Relaxed structures from a DFT study of the reaction P2(g) → P2* (adsorption of a growth species) on clean InP(110)

They can include metastable forms, forms that only their symmetry keeps from distorting, and reference structures, such as a clean host or a free molecule. Many lattices were held, and may come from another functional. Learned potentials proposed many of the starting structures, and made any amorphous part.

A slab (12 H, 30 In and 32 P atoms), relaxed in r2SCAN+rVV10 with the first 24 atoms held:
74
Lattice="12.4857 0 0 0 11.7716 0 0 0 25" pbc="T T F"
H 0 1.01 6
H 4.162 1.01 6
H 8.324 1.01 6
H 0 6.896 6
H 4.162 6.896 6
H 8.324 6.896 6
H 2.081 3.589 6.261
H 6.243 3.589 6.261
H 10.405 3.589 6.261
H 2.081 9.475 6.261
H 6.243 9.475 6.261
H 10.405 9.475 6.261
In 0 0 7.429
In 4.162 0 7.429
In 8.324 0 7.429
P 2.081 4.414 7.429
P 6.243 4.414 7.429
P 10.405 4.414 7.429
In 0 5.886 7.429
In 4.162 5.886 7.429
In 8.324 5.886 7.429
P 2.081 10.3 7.429
P 6.243 10.3 7.429
P 10.405 10.3 7.429
P 4.158 1.399 9.526
P 8.33 1.396 9.526
P 12.48 1.385 9.535
In 2.068 2.864 9.481
In 6.246 2.864 9.478
In 10.409 2.872 9.482
P 0.003 7.271 9.54
P 4.163 7.265 9.533
P 8.331 7.267 9.547
In 2.086 8.745 9.477
In 6.244 8.734 9.457
In 10.411 8.75 9.484
P 6.255 10.216 11.544
P 2.062 4.285 11.601
P 6.24 4.29 11.594
P 10.409 4.294 11.605
In 4.143 5.751 11.571
In 8.325 5.772 11.6
In 12.483 5.79 11.597
P 2.078 10.194 11.591
P 10.422 10.192 11.606
In 0.013 11.698 11.603
In 4.154 11.676 11.562
In 8.348 11.679 11.567
P 4.161 1.408 13.646
P 8.322 1.407 13.646
P 4.133 7.234 13.616
In 6.208 8.644 13.563
P 0.047 1.416 13.696
P 8.322 7.243 13.705
P 12.479 7.267 13.691
In 2.084 8.727 13.718
In 10.395 8.731 13.741
In 6.232 2.913 13.783
In 10.43 2.87 13.77
In 2.125 2.961 13.829
In 3.964 11.323 15.295
In 8.437 11.323 15.31
In 12.47 11.279 15.329
In 8.316 5.347 15.403
In 0.055 5.385 15.39
In 4.26 5.748 15.688
P 6.196 10.13 15.689
P 6.236 4.119 15.992
P 10.44 4.143 15.989
P 2.185 4.251 16.021
P 2.027 9.965 15.998
P 10.412 9.995 16.003
P 6.223 8.871 17.591
P 5.127 7.201 17.695

A slab (12 H, 30 In and 32 P atoms), relaxed in r2SCAN+rVV10 with the first 24 atoms held:
74
Lattice="12.4857 0 0 0 11.7716 0 0 0 25" pbc="T T F"
H 0 1.01 6
H 4.162 1.01 6
H 8.324 1.01 6
H 0 6.896 6
H 4.162 6.896 6
H 8.324 6.896 6
H 2.081 3.589 6.261
H 6.243 3.589 6.261
H 10.405 3.589 6.261
H 2.081 9.475 6.261
H 6.243 9.475 6.261
H 10.405 9.475 6.261
In 0 0 7.429
In 4.162 0 7.429
In 8.324 0 7.429
P 2.081 4.414 7.429
P 6.243 4.414 7.429
P 10.405 4.414 7.429
In 0 5.886 7.429
In 4.162 5.886 7.429
In 8.324 5.886 7.429
P 2.081 10.3 7.429
P 6.243 10.3 7.429
P 10.405 10.3 7.429
P 4.164 1.399 9.526
P 8.329 1.385 9.536
P 12.478 1.396 9.527
In 2.076 2.866 9.479
In 6.253 2.864 9.48
In 10.399 2.873 9.484
P 4.165 7.266 9.532
P 8.326 7.271 9.54
P 12.482 7.268 9.546
In 2.083 8.735 9.458
In 6.243 8.743 9.474
In 10.403 8.752 9.485
P 2.074 10.218 11.544
P 2.088 4.296 11.592
P 6.264 4.287 11.6
P 10.404 4.297 11.607
In 0.002 5.774 11.599
In 4.186 5.757 11.571
In 8.329 5.791 11.598
P 6.249 10.191 11.59
P 10.392 10.195 11.607
In 4.177 11.678 11.564
In 8.312 11.697 11.603
In 12.466 11.681 11.568
P 0.009 1.412 13.644
P 4.168 1.414 13.645
P 4.194 7.235 13.62
In 2.12 8.649 13.562
P 8.283 1.419 13.695
P 0.008 7.243 13.706
P 8.337 7.268 13.692
In 6.244 8.725 13.717
In 10.423 8.733 13.742
In 2.097 2.92 13.78
In 10.387 2.874 13.772
In 6.206 2.966 13.83
In 4.372 11.329 15.293
In 8.351 11.281 15.327
In 12.385 11.326 15.306
In 0.009 5.35 15.409
In 8.271 5.388 15.394
In 4.066 5.746 15.69
P 2.139 10.137 15.687
P 2.089 4.118 15.992
P 10.371 4.145 15.994
P 6.142 4.252 16.025
P 6.307 9.967 15.994
P 10.41 9.999 16.002
P 2.052 8.852 17.568
P 3.142 7.177 17.686

A slab (12 H, 30 In and 32 P atoms), relaxed in r2SCAN+rVV10 with the first 24 atoms held:
74
Lattice="12.4857 0 0 0 11.7716 0 0 0 25" pbc="T T F"
H 0 1.01 6
H 4.162 1.01 6
H 8.324 1.01 6
H 0 6.896 6
H 4.162 6.896 6
H 8.324 6.896 6
H 2.081 3.589 6.261
H 6.243 3.589 6.261
H 10.405 3.589 6.261
H 2.081 9.475 6.261
H 6.243 9.475 6.261
H 10.405 9.475 6.261
In 0 0 7.429
In 4.162 0 7.429
In 8.324 0 7.429
P 2.081 4.414 7.429
P 6.243 4.414 7.429
P 10.405 4.414 7.429
In 0 5.886 7.429
In 4.162 5.886 7.429
In 8.324 5.886 7.429
P 2.081 10.3 7.429
P 6.243 10.3 7.429
P 10.405 10.3 7.429
P 0.002 1.397 9.526
P 4.162 1.389 9.529
P 8.318 1.395 9.531
In 2.085 2.869 9.481
In 6.238 2.869 9.482
In 10.401 2.867 9.485
P 0.001 7.276 9.529
P 4.169 7.267 9.543
P 8.321 7.262 9.543
In 2.089 8.746 9.48
In 6.247 8.749 9.482
In 10.397 8.733 9.452
P 10.402 10.238 11.527
P 2.086 4.309 11.589
P 6.245 4.277 11.613
P 10.399 4.29 11.604
In 0 5.77 11.565
In 4.177 5.782 11.599
In 8.309 5.771 11.603
P 2.098 10.192 11.596
P 6.237 10.187 11.607
In 0.029 11.684 11.569
In 4.171 11.697 11.591
In 8.296 11.691 11.583
In 10.356 8.675 13.531
P 0 1.413 13.644
P 12.481 7.277 13.622
P 8.34 1.367 13.702
P 4.163 1.45 13.655
P 8.308 7.194 13.702
P 4.17 7.256 13.694
In 2.089 8.727 13.727
In 6.264 8.713 13.738
In 2.071 2.926 13.774
In 6.282 2.912 13.821
In 10.394 2.909 13.794
In 0.198 11.336 15.302
In 4.147 11.313 15.271
In 4.194 5.373 15.394
In 12.426 5.484 15.407
In 8.167 11.252 15.356
In 8.398 5.561 15.778
P 10.462 10.15 15.759
P 10.448 4.09 16.016
P 2.051 4.21 15.988
P 6.274 4.15 16.036
P 2.136 9.984 15.988
P 6.15 9.991 15.998
P 10.489 8.14 16.735
P 8.514 7.841 17.05

A slab (12 H, 30 In and 32 P atoms), relaxed in r2SCAN+rVV10 with the first 24 atoms held:
74
Lattice="12.4857 0 0 0 11.7716 0 0 0 25" pbc="T T F"
H 0 1.01 6
H 4.162 1.01 6
H 8.324 1.01 6
H 0 6.896 6
H 4.162 6.896 6
H 8.324 6.896 6
H 2.081 3.589 6.261
H 6.243 3.589 6.261
H 10.405 3.589 6.261
H 2.081 9.475 6.261
H 6.243 9.475 6.261
H 10.405 9.475 6.261
In 0 0 7.429
In 4.162 0 7.429
In 8.324 0 7.429
P 2.081 4.414 7.429
P 6.243 4.414 7.429
P 10.405 4.414 7.429
In 0 5.886 7.429
In 4.162 5.886 7.429
In 8.324 5.886 7.429
P 2.081 10.3 7.429
P 6.243 10.3 7.429
P 10.405 10.3 7.429
P 4.164 1.39 9.535
P 8.322 1.39 9.534
P 12.484 1.408 9.521
In 2.084 2.867 9.479
In 6.245 2.868 9.481
In 10.397 2.87 9.478
P 4.161 7.278 9.526
P 12.476 7.266 9.534
In 2.067 8.739 9.468
In 6.253 8.744 9.477
In 10.391 8.739 9.473
P 8.318 7.25 9.558
P 2.081 4.296 11.604
P 6.243 4.285 11.617
P 10.404 4.301 11.593
In 4.164 5.775 11.557
In 8.329 5.78 11.645
In 12.484 5.784 11.587
P 2.051 10.196 11.563
P 6.247 10.186 11.592
P 10.423 10.208 11.565
In 4.148 11.64 11.558
In 8.332 11.666 11.575
In 12.482 11.71 11.572
P 4.156 7.347 13.586
P 4.096 1.313 13.668
P 8.347 1.361 13.68
P 12.445 1.404 13.673
In 6.201 2.699 13.667
P 0.001 7.269 13.67
P 8.374 7.309 13.683
In 2.051 8.778 13.714
In 10.428 8.789 13.714
In 2.055 2.849 13.752
In 10.374 2.931 13.775
In 6.29 8.757 13.75
In 3.992 5.487 15.226
In 4.149 11.206 15.347
In 8.333 11.242 15.349
In 12.483 11.282 15.33
In 12.472 5.387 15.353
P 6.279 4.453 15.524
In 8.488 5.819 15.741
P 2.074 4.136 15.993
P 10.409 4.159 15.993
P 2.052 9.992 15.975
P 6.247 10.003 15.995
P 10.422 10.01 15.977
P 6.272 4.356 17.753
P 7.595 5.837 18.179

A slab (12 H, 30 In and 32 P atoms), relaxed in r2SCAN+rVV10 with the first 24 atoms held:
74
Lattice="12.4857 0 0 0 11.7716 0 0 0 25" pbc="T T F"
H 0 1.01 6
H 4.162 1.01 6
H 8.324 1.01 6
H 0 6.896 6
H 4.162 6.896 6
H 8.324 6.896 6
H 2.081 3.589 6.261
H 6.243 3.589 6.261
H 10.405 3.589 6.261
H 2.081 9.475 6.261
H 6.243 9.475 6.261
H 10.405 9.475 6.261
In 0 0 7.429
In 4.162 0 7.429
In 8.324 0 7.429
P 2.081 4.414 7.429
P 6.243 4.414 7.429
P 10.405 4.414 7.429
In 0 5.886 7.429
In 4.162 5.886 7.429
In 8.324 5.886 7.429
P 2.081 10.3 7.429
P 6.243 10.3 7.429
P 10.405 10.3 7.429
P 4.162 1.392 9.53
P 8.328 1.388 9.532
P 12.483 1.389 9.533
In 2.077 2.863 9.48
In 6.246 2.862 9.476
In 10.405 2.869 9.483
P 0.003 7.275 9.537
P 4.165 7.274 9.527
P 8.329 7.275 9.537
In 2.086 8.749 9.478
In 6.244 8.747 9.476
In 10.41 8.752 9.482
P 2.083 4.301 11.593
P 6.25 4.296 11.591
P 10.407 4.305 11.599
In 0.005 5.785 11.585
In 4.168 5.773 11.565
In 8.322 5.787 11.586
P 2.087 10.194 11.592
P 6.25 10.19 11.592
P 10.411 10.19 11.602
In 0.006 11.678 11.584
In 4.171 11.679 11.578
In 8.329 11.677 11.582
P 4.173 7.245 13.629
P 0.026 1.406 13.665
P 4.171 1.402 13.661
P 8.327 1.4 13.665
P 0.015 7.268 13.678
P 8.331 7.269 13.68
In 2.11 8.729 13.72
In 6.236 8.729 13.723
In 10.418 8.74 13.746
In 2.107 2.903 13.768
In 6.242 2.891 13.762
In 10.42 2.866 13.752
In 4.172 11.279 15.314
In 8.361 11.277 15.317
In 12.481 11.281 15.315
In 0.017 5.386 15.357
In 8.329 5.378 15.352
In 4.179 5.552 15.524
P 2.091 10.033 15.946
P 6.256 10.037 15.947
P 6.245 4.144 15.987
P 10.418 4.14 15.982
P 2.104 4.155 15.994
P 10.421 10.018 15.98
P 5.181 7.443 17.525
P 3.249 7.434 17.555

A slab (12 H, 30 In and 32 P atoms), relaxed in r2SCAN+rVV10 with the first 24 atoms held:
74
Lattice="12.4857 0 0 0 11.7716 0 0 0 25" pbc="T T F"
H 0 1.01 6
H 4.162 1.01 6
H 8.324 1.01 6
H 0 6.896 6
H 4.162 6.896 6
H 8.324 6.896 6
H 2.081 3.589 6.261
H 6.243 3.589 6.261
H 10.405 3.589 6.261
H 2.081 9.475 6.261
H 6.243 9.475 6.261
H 10.405 9.475 6.261
In 0 0 7.429
In 4.162 0 7.429
In 8.324 0 7.429
P 2.081 4.414 7.429
P 6.243 4.414 7.429
P 10.405 4.414 7.429
In 0 5.886 7.429
In 4.162 5.886 7.429
In 8.324 5.886 7.429
P 2.081 10.3 7.429
P 6.243 10.3 7.429
P 10.405 10.3 7.429
P 0.005 1.392 9.533
P 4.163 1.39 9.534
P 8.325 1.407 9.519
In 2.086 2.87 9.481
In 6.238 2.871 9.481
In 10.411 2.869 9.482
P 0.005 7.281 9.524
P 8.32 7.266 9.534
In 2.1 8.745 9.481
In 6.236 8.739 9.474
In 10.397 8.74 9.468
P 4.163 7.249 9.56
P 2.082 4.299 11.611
P 6.244 4.301 11.597
P 10.406 4.302 11.604
In 0 5.785 11.559
In 8.319 5.789 11.59
P 2.091 10.186 11.595
P 6.264 10.203 11.569
P 10.381 10.196 11.562
In 12.478 11.64 11.555
In 4.176 11.668 11.579
In 8.322 11.705 11.569
In 4.173 5.788 11.653
P 0 7.347 13.595
P 12.432 1.32 13.658
P 4.185 1.37 13.675
P 8.289 1.404 13.663
In 2.043 2.719 13.657
In 10.386 2.847 13.749
P 4.215 7.306 13.7
P 8.333 7.272 13.675
In 6.269 8.786 13.722
In 10.384 8.782 13.716
In 6.219 2.928 13.778
In 2.134 8.762 13.762
In 12.315 5.483 15.232
In 8.312 5.377 15.345
In 12.482 11.224 15.346
In 4.18 11.256 15.347
In 8.326 11.287 15.326
P 2.116 4.447 15.538
In 4.331 5.803 15.751
P 10.399 4.128 15.992
P 6.256 4.15 15.998
P 2.093 10.021 15.999
P 6.265 10.02 15.977
P 10.386 10.006 15.972
P 2.156 4.281 17.762
P 3.476 5.76 18.204
